Relaxed surfaces of Sr2MgGa3 (Cm)

Miller indices refer to the conventional cell with roughly a = 11.3 Å, b = 4.8 Å, c = 7.9 Å, beta = 133.8°. A slab's termination, or an adsorbate's site, needn't be the most stable one. Unless it was free, the lattice is the bulk crystal's, which may come from another functional.

A (20-1) slab (9 Ga, 3 Mg and 6 Sr atoms), relaxed in r2SCAN with the first 6 atoms held:
18
Lattice="4.7149 0 0 -2.3574 5.7205 0 0 0 29.9747" pbc="T T F"
Sr 0 2.59 13.316
Mg 2.357 4.872 13.554
Ga 2.357 0.34 14.418
Ga 2.357 2.768 15.564
Ga 0 3.905 16.416
Sr 0 0.465 16.658
Sr 2.357 2.24 7.701
Mg 0 4.629 8.13
Ga 0 0.079 8.807
Ga 0 2.507 9.908
Ga 2.357 3.714 10.758
Sr 2.357 0.299 11.104
Sr 2.357 2.787 18.845
Mg 0 5.118 19.256
Ga 0 0.663 20.078
Ga 0 3.051 21.247
Ga 2.357 4.253 21.757
Sr 2.357 0.812 22.367

A (001) slab (9 Ga, 3 Mg and 6 Sr atoms), relaxed in r2SCAN with the first 6 atoms held:
18
Lattice="4.7149 0 0 -2.3574 5.6208 0 0 0 30.2916" pbc="T T F"
Sr 0 5.404 13.416
Ga 2.357 3.161 13.452
Mg 0 2.251 14.605
Ga 2.357 5.072 15.685
Ga 0 4.175 16.787
Sr 2.357 1.922 16.876
Sr 2.357 5.614 7.69
Ga 0 3.427 8.094
Mg 2.357 2.352 8.81
Ga 0 5.358 10.021
Ga 2.357 4.407 11.027
Sr 0 2.112 11.196
Sr 2.357 5.234 19.068
Ga 0 2.958 19.192
Mg 2.357 2.007 20.317
Ga 0 4.989 21.492
Ga 2.357 4.032 22.277
Sr 0 1.764 22.688

A (11-2) slab (15 Ga, 5 Mg and 10 Sr atoms), relaxed in r2SCAN with the first 8 atoms held:
30
Lattice="6.0952 0 0 2.526 8.7385 0 0 0 28.2632" pbc="T T F"
Ga 2.003 1.182 12.031
Ga 3.85 4.711 13.388
Sr 5.686 7.596 13.993
Mg 0.252 0.558 14.095
Ga 3.765 2.083 14.204
Sr 6.956 3.783 14.307
Ga 2.705 6.631 14.875
Ga 2.027 1.422 16.232
Ga 5.365 2.654 8.205
Sr 6.785 5.558 8.266
Sr 2.233 1.633 8.39
Mg 3.76 7.13 8.425
Ga 5.13 0.108 8.733
Ga 3.807 4.513 9.177
Ga 5.692 8.019 10.459
Mg 1.954 3.835 11.119
Sr 4.951 2.216 11.303
Ga 5.559 5.423 11.322
Sr 2.671 7.072 11.482
Sr 3.946 4.319 16.737
Sr 5.151 0.472 17.05
Mg 7.058 5.989 17.021
Ga 4.52 7.528 17.028
Ga 6.987 3.317 17.825
Ga 2.849 6.824 19.066
Mg 4.962 2.564 19.717
Ga 2.645 4.26 19.65
Sr 1.945 0.948 19.804
Sr 5.812 5.82 20.214
Ga 7.445 8.502 20.177

A (111) slab (15 Ga, 5 Mg and 10 Sr atoms), relaxed in r2SCAN with the first 12 atoms held:
30
Lattice="6.0952 0 0 -2.9448 8.6064 0 0 0 28.4778" pbc="T T F"
Ga 3.124 0.991 11.766
Sr 0.158 6.158 11.776
Mg 1.373 3.119 12.115
Ga 3.063 6.278 13.475
Sr 4.281 3.242 13.813
Ga 1.324 8.376 13.865
Sr 1.28 0.802 14.664
Ga 1.3 4.242 14.654
Mg -0.451 6.37 15.002
Ga 4.184 0.922 16.363
Sr 2.458 6.492 16.701
Ga 2.446 3.02 16.753
Sr -1.18 5.344 7.963
Ga -2.777 8.354 8.064
Ga 4.955 1.922 8.283
Sr 1.899 2.877 8.772
Ga 1.966 6.208 8.899
Mg 0.364 8.419 9.046
Ga 4.876 3.026 10.646
Ga 3.169 5.088 10.976
Sr -2.908 8.576 11.127
Sr -0.669 4.085 17.617
Ga -0.477 7.521 17.556
Mg 0.76 1.027 17.918
Ga 2.186 3.998 19.192
Ga 0.898 6.394 19.556
Sr 3.831 1.16 19.776
Ga 0.851 1.979 20.435
Sr -2.162 7.169 20.55
Mg -0.039 4.327 21.042

A (310) slab (15 Ga, 5 Mg and 10 Sr atoms), relaxed in r2SCAN with the first 6 atoms held:
30
Lattice="7.8591 0 0 -3.8576 8.1689 0 0 0 25.5471" pbc="T T F"
Sr -0.023 0.395 12.419
Ga -2.399 5.672 12.711
Ga 5.274 2.926 12.75
Mg 2.552 5.623 12.796
Ga 2.338 2.855 12.874
Sr -0.006 8.154 13.128
Sr 4.146 0.766 7.542
Mg -0.921 5.473 7.97
Ga 1.738 5.845 8.016
Ga 1.31 3.226 8.197
Ga -1.282 2.808 8.344
Sr -3.777 8.162 8.275
Sr 4.066 4.545 9.856
Mg 2.567 1.605 10.403
Ga 5.482 1.586 10.38
Ga -1.431 6.996 10.359
Ga 1.409 7.073 10.372
Sr -0.021 4.156 11
Sr -0.147 4.465 14.696
Ga 1.572 1.42 15.1
Ga -2.811 6.92 15.066
Mg 6.541 1.337 15.322
Ga 2.253 6.768 15.3
Sr 3.822 3.846 15.782
Ga 0.744 2.73 17.219
Sr 3.774 0.086 17.277
Ga 1.448 5.353 17.415
Ga 6.145 2.281 17.838
Mg -1.18 4.901 18.041
Sr 3.801 7.537 18.064

A (31-2) slab (15 Ga, 5 Mg and 10 Sr atoms), relaxed in r2SCAN with the first 8 atoms held:
30
Lattice="6.1872 0 0 -2.4884 8.6844 0 0 0 28.4844" pbc="T T F"
Mg -0.6 5.702 12.327
Ga 1.193 2.47 13.338
Ga 3.591 6.461 14.102
Sr 0.612 8.182 14.117
Sr 4.374 3.313 14.371
Ga 1.346 5.014 14.378
Mg 0.092 0.343 15.146
Ga -0.603 5.795 16.158
Sr 4.161 1.304 8.308
Ga 2.953 4.388 8.322
Sr -0.269 5.559 8.418
Ga -1.391 8.54 8.611
Ga 2.845 6.888 8.887
Mg 1.168 2.467 9.41
Ga 0.513 7.855 10.567
Ga 5.24 3.221 11.036
Sr 2.383 4.876 11.406
Ga 3.108 1.681 11.519
Sr 6.124 0.064 11.603
Sr 1.344 2.809 16.849
Ga 4.307 1.114 16.987
Sr 2.563 6.646 17.174
Ga -0.405 8.295 17.266
Mg 4.485 3.72 17.948
Ga 0.189 0.474 18.934
Ga 2.296 4.549 19.662
Ga 0.326 2.947 19.894
Sr -0.684 6.032 19.965
Sr 3.328 1.502 20.148
Mg 2.417 7.223 20.531

A (010) slab (15 Ga, 5 Mg and 10 Sr atoms), relaxed in r2SCAN:
30
Lattice="7.8591 0 0 0.1439 8.1762 0 0 0 24.8298" pbc="T T F"
Sr 3.897 0.79 7.487
Mg 6.655 3.402 7.555
Sr 7.97 8.018 7.594
Ga 1.573 3.146 7.704
Ga 2.639 5.537 7.72
Ga 5.241 5.941 7.872
Ga 6.417 1.659 9.897
Ga 1.352 1.791 9.985
Mg 2.781 7.16 9.977
Ga 5.611 7.339 10.037
Sr 3.999 3.89 10.14
Sr 0.128 4.966 10.153
Sr 3.922 0.784 12.415
Ga 1.564 3.117 12.415
Mg 6.572 3.082 12.415
Ga 2.529 5.749 12.415
Ga 5.35 5.919 12.415
Sr 7.972 8.175 12.415
Sr 3.999 3.89 14.69
Sr 0.128 4.966 14.677
Ga 1.352 1.791 14.845
Ga 5.611 7.339 14.793
Ga 6.417 1.659 14.933
Mg 2.781 7.16 14.853
Ga 5.241 5.941 16.957
Ga 1.573 3.146 17.126
Ga 2.639 5.537 17.11
Sr 7.97 8.018 17.235
Sr 3.897 0.79 17.343
Mg 6.655 3.402 17.275

A (31-1) slab (15 Ga, 5 Mg and 10 Sr atoms), relaxed in r2SCAN with the first 10 atoms held:
30
Lattice="6.1872 0 0 2.901 8.5555 0 0 0 28.3189" pbc="T T F"
Sr 4.205 2.804 11.724
Ga 6.043 8.29 12.034
Ga 7.184 3.078 13.423
Sr 9.071 8.554 13.714
Mg 2.993 4.948 13.906
Ga 2.99 1.147 14.392
Sr 6.002 6.092 14.586
Ga 4.939 3.023 14.896
Ga 2.793 6.366 16.285
Sr 1.78 3.287 16.575
Sr 5.428 2.026 7.89
Ga 6.584 4.869 8.085
Mg 2.389 6.632 8.167
Ga 2.285 3.179 8.752
Sr 5.417 8.027 8.799
Ga 4.267 4.93 9.17
Ga 8.297 8.341 10.464
Mg 1.194 1.658 10.999
Sr 7.232 5.324 11.09
Ga 4.066 6.478 11.469
Mg 4.811 8.146 16.903
Sr 4.934 0.847 17.19
Ga 4.744 4.473 17.269
Ga 6.739 6.201 17.758
Ga 1.502 1.076 19.255
Sr 3.336 6.573 19.551
Ga 6.368 7.919 19.72
Mg 3.471 2.847 19.766
Ga 5.389 1.014 20.325
Sr 6.473 4.075 20.396

A (10-1) slab (12 Ga, 4 Mg and 8 Sr atoms), relaxed in r2SCAN with the first 10 atoms held:
24
Lattice="4.7149 0 0 0 8.1775 0 0 0 31.0756" pbc="T T F"
Ga 2.357 6.235 12.979
Ga 0 4.824 13.14
Ga 0 2.272 13.975
Mg 2.357 0.815 14.163
Sr 2.357 3.901 15.518
Sr 0 7.17 15.558
Ga 0 2.077 16.908
Ga 2.357 0.666 17.069
Ga 2.357 6.291 17.904
Mg 0 4.835 18.092
Sr 0 7.537 7.817
Ga 2.357 0.887 9.266
Ga 0 2.186 9.459
Ga 2.357 6.426 9.934
Mg 0 4.933 10.016
Sr 2.357 3.218 11.579
Sr 0 7.924 11.649
Sr 2.357 2.936 19.469
Sr 0 7.887 19.529
Ga 2.357 6.027 20.702
Ga 0 4.674 21.049
Ga 0 2.131 21.882
Mg 2.357 0.514 22.05
Sr 2.357 3.906 23.192

A (11-1) slab (24 Ga, 8 Mg and 16 Sr atoms), relaxed in r2SCAN with the first 22 atoms held:
48
Lattice="8.1775 0 0 -0.1383 9.1639 0 0 0 31.5718" pbc="T T F"
Sr -0.02 2.431 12.44
Sr 4 7.013 12.44
Ga 3.215 1.1 13.238
Ga 7.234 5.682 13.238
Ga 5.767 0.384 13.668
Ga 1.609 4.966 13.668
Sr 4.888 3.609 14.482
Sr 0.73 8.191 14.482
Ga 1.804 2.451 15.177
Ga 5.823 7.033 15.177
Mg 7.224 1.436 15.786
Mg 3.066 6.018 15.786
Sr 4.138 0.275 16.483
Sr -0.02 4.856 16.483
Ga 3.215 3.526 17.281
Ga 7.234 8.108 17.281
Ga 5.767 2.81 17.71
Ga 1.609 7.392 17.71
Sr 0.869 1.453 18.525
Sr 4.888 6.035 18.525
Ga 5.962 0.295 19.219
Ga 1.804 4.877 19.219
Mg 3.005 0.782 7.891
Sr 7.857 0.072 8.352
Sr 4.27 4.489 8.409
Ga 3.182 7.6 9.192
Ga 7.176 3.037 9.373
Ga 1.6 2.526 9.522
Ga 5.701 7.021 9.672
Sr 0.602 5.749 10.188
Sr 4.857 1.16 10.554
Ga 1.818 0.009 10.994
Ga 5.861 4.577 11.219
Mg 3.062 3.65 11.679
Mg 7.144 8.188 11.72
Mg 3.033 8.421 19.853
Mg 7.347 3.905 20.044
Sr 7.979 7.284 20.436
Sr 4.219 2.637 20.483
Ga 3.043 5.933 21.228
Ga 7.435 1.326 21.4
Ga 5.42 5.398 21.809
Ga 1.764 0.504 21.896
Ga 6.625 3.296 22.77
Sr 4.734 8.545 22.76
Sr 1.662 3.599 22.969
Ga 1.68 7.273 22.969
Mg 7.41 5.877 23.512

A (310) slab (30 Ga, 10 Mg and 20 Sr atoms), relaxed in r2SCAN with the first 24 atoms held:
60
Lattice="9.0339 0 0 -2.3221 14.2131 0 0 0 27.1978" pbc="T T F"
Sr 3.723 6.959 12.419
Sr -1.955 14.066 12.419
Ga 0.475 6.854 12.711
Ga 3.831 13.96 12.711
Ga 3.75 1.088 12.75
Mg 7.351 2.398 12.796
Ga 7.106 8.195 12.75
Mg 1.673 9.504 12.796
Ga 4.939 3.773 12.874
Ga -0.739 10.88 12.874
Sr 1.698 3.63 13.128
Sr 5.054 10.737 13.128
Sr 7.414 5.216 14.779
Sr 1.736 12.322 14.779
Ga 4.167 5.111 15.07
Ga 1.763 6.452 15.11
Ga -1.511 12.217 15.07
Ga 5.119 13.558 15.11
Mg 2.008 0.655 15.155
Ga 8.63 2.03 15.233
Mg 5.364 7.761 15.155
Ga 2.952 9.137 15.233
Sr 5.389 1.887 15.488
Sr -0.289 8.993 15.488
Sr 5.684 10.171 7.544
Ga 2.23 10.149 8.003
Mg 3.077 12.676 8.027
Ga 7.703 2.988 8.147
Sr 0.038 0.095 8.234
Mg -0.333 5.48 8.197
Sr 3.322 7.003 8.24
Ga 0.019 11.65 8.17
Ga 5.808 4.645 8.33
Ga 6.491 7.117 8.348
Ga 0.814 14.077 8.533
Sr 5.678 1.473 9.935
Sr 0.052 8.622 9.862
Ga 2.391 1.468 10.343
Ga 0.143 2.938 10.314
Mg 3.581 4.055 10.262
Ga 5.801 8.603 10.392
Ga 3.482 9.921 10.358
Mg 7.094 11.255 10.399
Ga 4.642 12.544 10.378
Ga 1.291 5.56 10.485
Sr 7.08 5.397 11.1
Sr 1.458 12.407 11.081
Sr 5.315 10.666 17.158
Sr 2.1 3.448 17.311
Ga 7.81 3.37 17.382
Ga 5.69 5.072 17.365
Ga -0.283 11.977 17.388
Ga 1.999 10.332 17.455
Ga 2.953 0.289 17.634
Ga 6.501 7.568 17.704
Mg -0.346 5.981 17.845
Sr 8.757 0.228 17.935
Sr 3.234 7.3 17.882
Mg 2.74 12.952 17.983
Sr -0.412 9.405 19.36

A (31-2) slab (30 Ga, 10 Mg and 20 Sr atoms), relaxed in r2SCAN with the first 24 atoms held:
60
Lattice="9.0339 0 0 3.4085 11.8958 0 0 0 29.496" pbc="T T F"
Ga 6.926 0.716 12.295
Sr 9.401 3.106 12.31
Ga 8.63 6.664 12.295
Sr 11.105 9.054 12.31
Sr 3.685 0.831 12.563
Ga 6.153 3.273 12.571
Sr 5.389 6.779 12.563
Ga 7.858 9.221 12.571
Mg 2.008 5.765 13.338
Mg 3.713 11.713 13.338
Ga 7.441 4.932 14.35
Ga 9.146 10.879 14.35
Ga 1.583 1.527 15.114
Sr 4.058 3.917 15.129
Ga 3.288 7.475 15.114
Sr 5.762 9.865 15.129
Sr 7.376 1.642 15.382
Ga 9.845 4.084 15.39
Sr 9.08 7.59 15.382
Ga 11.549 10.032 15.39
Mg 3.995 0.628 16.158
Mg 5.699 6.576 16.158
Ga 2.099 5.743 17.169
Ga 3.803 11.691 17.169
Mg 5.184 9.965 7.886
Ga 8.911 2.964 9.145
Ga 10.71 8.867 9.174
Sr 5.544 2.441 9.297
Sr 1.88 5.624 9.447
Sr 7.511 8.168 9.447
Ga 6.591 11.745 9.44
Ga 5.031 5.75 9.595
Ga 2.238 2.279 9.791
Ga 4.105 8.238 9.769
Sr 12.357 11.792 9.779
Mg 9.051 10.942 10.409
Mg 7.46 4.945 10.468
Ga 5.498 10.03 11.496
Ga 3.787 4.077 11.583
Sr 7.688 4.699 17.839
Sr 9.453 10.573 17.81
Ga 5.282 2.325 17.932
Ga 6.956 8.242 18.029
Sr 2.047 2.471 18.245
Sr 3.732 8.434 18.201
Ga 4.436 4.883 18.265
Ga 6.148 10.809 18.299
Mg 7.71 1.383 18.937
Mg 9.433 7.352 19.001
Ga 4.196 0.532 19.776
Ga 5.717 6.456 20.014
Ga 8.982 3.33 20.602
Ga 10.833 9.338 20.668
Sr 2.265 5.551 20.922
Ga 8.043 5.628 20.9
Ga 9.853 11.624 20.908
Sr 0.813 0.104 21.097
Sr 5.756 3.077 21.053
Sr 7.591 9.134 21.129
Mg 4.247 8.46 21.523
